Relaxed structures: Cmcm TlI(001) on F-43m BeTe(110)

3 cells of TlI(001) on 4 of BeTe(110), with [110] along [1-1-2]; the film is strained by +1.4% and +0.4% in the plane and −0.7% along its normal. The learned potential PET-MAD placed the film on the substrate, for up to three pairs of terminations. DFT then relaxed up to 6 Å on each side of the interface, with the rest of the substrate held and the rest of the film rigid, and the same atoms of each slab alone.

The interface (40 Be, 21 I, 40 Te and 21 Tl atoms), relaxed in r2SCAN+rVV10:
122
Lattice="3.9915 5.6448 0 -11.9745 5.6448 0 0 0 50.4" pbc="T T F"
Te 0.005 1.301 6.978
Te -7.978 6.946 6.978
Te -3.986 6.946 6.978
Te 0.005 6.946 6.978
Be -1.991 2.413 7.619
Be -9.974 8.058 7.619
Be -5.982 8.058 7.619
Be -1.991 8.058 7.619
Be 0.002 0.013 9.059
Te -5.985 4.237 9.142
Te -1.993 4.237 9.142
Te 1.998 4.237 9.142
Be -7.981 5.658 9.059
Be -3.989 5.658 9.059
Be 0.002 5.658 9.059
Te -5.985 9.881 9.142
Te 0.002 1.399 11.106
Be -1.994 2.812 11.133
Te -7.981 7.044 11.106
Te -3.99 7.044 11.106
Te 0.002 7.044 11.106
Be -9.977 8.457 11.133
Be -5.985 8.457 11.133
Be -1.994 8.457 11.133
Be 0 0 13.103
Te -5.987 4.234 13.103
Te -1.996 4.234 13.103
Te 1.996 4.234 13.103
Be -7.983 5.645 13.103
Be -3.992 5.645 13.103
Be 0 5.645 13.103
Te -5.987 9.879 13.103
Te 0 1.411 15.099
Be -5.987 2.822 15.099
Be -1.996 2.822 15.099
Be 1.996 2.822 15.099
Te -7.983 7.056 15.099
Te -3.992 7.056 15.099
Te 0 7.056 15.099
Be -5.987 8.467 15.099
Be 0 0 17.095
Te -5.987 4.234 17.095
Te -1.996 4.234 17.095
Te 1.996 4.234 17.095
Be -7.983 5.645 17.095
Be -3.992 5.645 17.095
Be 0 5.645 17.095
Te -5.987 9.879 17.095
Te 0 1.411 19.09
Be -5.987 2.822 19.09
Be -1.996 2.822 19.09
Be 1.996 2.822 19.09
Te -7.983 7.056 19.09
Te -3.992 7.056 19.09
Te 0 7.056 19.09
Be -5.987 8.467 19.09
Te -5.987 4.236 21.075
Te -2 4.237 21.092
Te 1.994 4.232 21.058
Be -7.977 5.641 21.077
Be -0.003 5.639 21.06
Be -3.995 5.656 21.102
Te -5.982 9.877 21.086
Be -7.984 11.28 21.081
Be -9.972 8.415 23.006
Te -0.008 1.411 23.075
Be -1.971 2.849 23.113
Be -6.02 2.853 23.084
Te -7.961 7.054 23.066
Te -3.989 7.057 23.118
Te -0.012 7.109 23.052
Be -5.978 8.461 23.083
Be -0.054 5.273 24.528
Te 1.98 4.178 24.967
Be -3.978 5.547 25.037
Be -7.974 5.606 25.01
Be -8.015 11.226 25.002
Te -5.99 4.194 25.093
Te -5.992 9.891 25.06
Te -1.999 4.141 25.201
I -7.94 6.838 27.165
I -0.317 0.995 27.294
I -3.873 6.649 27.321
Tl -0.803 7.9 27.362
Tl 1.693 3.504 28.029
Tl -5.667 9.749 28.157
Tl -5.859 6.826 30.129
I -6.562 3.563 30.184
Tl -2.844 3.547 30.413
I -0.143 5.47 30.369
Tl 3.644 5.201 30.531
I -9.569 7.049 30.69
I -1.274 1.72 32.952
Tl 1.485 3.62 32.959
Tl -7.829 5.502 32.959
I -3.935 5.483 32.952
Tl -1.176 7.384 32.959
I -6.596 9.246 32.952
I -6.84 3.396 35.545
Tl -2.947 3.37 35.541
I -0.187 5.278 35.545
Tl 3.705 5.252 35.541
Tl -5.608 7.133 35.541
I -9.501 7.159 35.545
I -1.274 1.72 38.13
Tl 1.485 3.62 38.137
Tl -7.829 5.502 38.137
I -3.935 5.483 38.13
Tl -1.176 7.384 38.137
I -6.596 9.246 38.13
Tl -2.982 3.33 40.81
I -6.89 3.371 40.786
Tl 3.671 5.212 40.81
I -0.237 5.252 40.786
I -9.551 7.134 40.786
Tl -5.643 7.093 40.81
Tl 1.334 3.54 43.295
Tl -7.979 5.421 43.295
Tl -1.327 7.303 43.295
I -1.464 1.577 43.353
I -4.125 5.34 43.353
I -6.786 9.103 43.353

The strained slab of Cmcm TlI(001) alone (21 I and 21 Tl atoms), relaxed in r2SCAN+rVV10:
42
Lattice="3.9915 5.6448 0 -11.9745 5.6448 0 0 0 28.8" pbc="T T F"
I -1.448 1.597 6.641
I -4.111 5.362 6.64
I -6.771 9.124 6.64
Tl 1.293 3.523 6.731
Tl -8.022 5.404 6.73
Tl -1.372 7.283 6.73
Tl -3.012 3.318 9.131
Tl 3.639 5.201 9.133
Tl -5.674 7.083 9.133
I -6.921 3.361 9.171
I -0.267 5.243 9.171
I -9.582 7.123 9.172
I -1.288 1.722 11.812
Tl 1.471 3.623 11.82
Tl -7.843 5.504 11.82
I -3.949 5.485 11.812
Tl -1.19 7.386 11.82
I -6.61 9.249 11.812
I -6.854 3.398 14.406
Tl -2.961 3.372 14.402
I -0.201 5.28 14.406
Tl 3.691 5.254 14.402
Tl -5.622 7.136 14.402
I -9.515 7.162 14.406
I -1.288 1.722 16.991
Tl 1.471 3.623 16.998
Tl -7.843 5.504 16.998
I -3.949 5.485 16.991
Tl -1.19 7.386 16.998
I -6.61 9.249 16.991
I -6.904 3.373 19.647
I -0.251 5.254 19.647
I -9.565 7.136 19.647
Tl -2.996 3.332 19.671
Tl 3.657 5.214 19.671
Tl -5.657 7.095 19.671
I -1.478 1.579 22.214
Tl 1.32 3.542 22.156
I -4.139 5.342 22.214
Tl -7.993 5.423 22.156
Tl -1.341 7.305 22.156
I -6.8 9.106 22.214
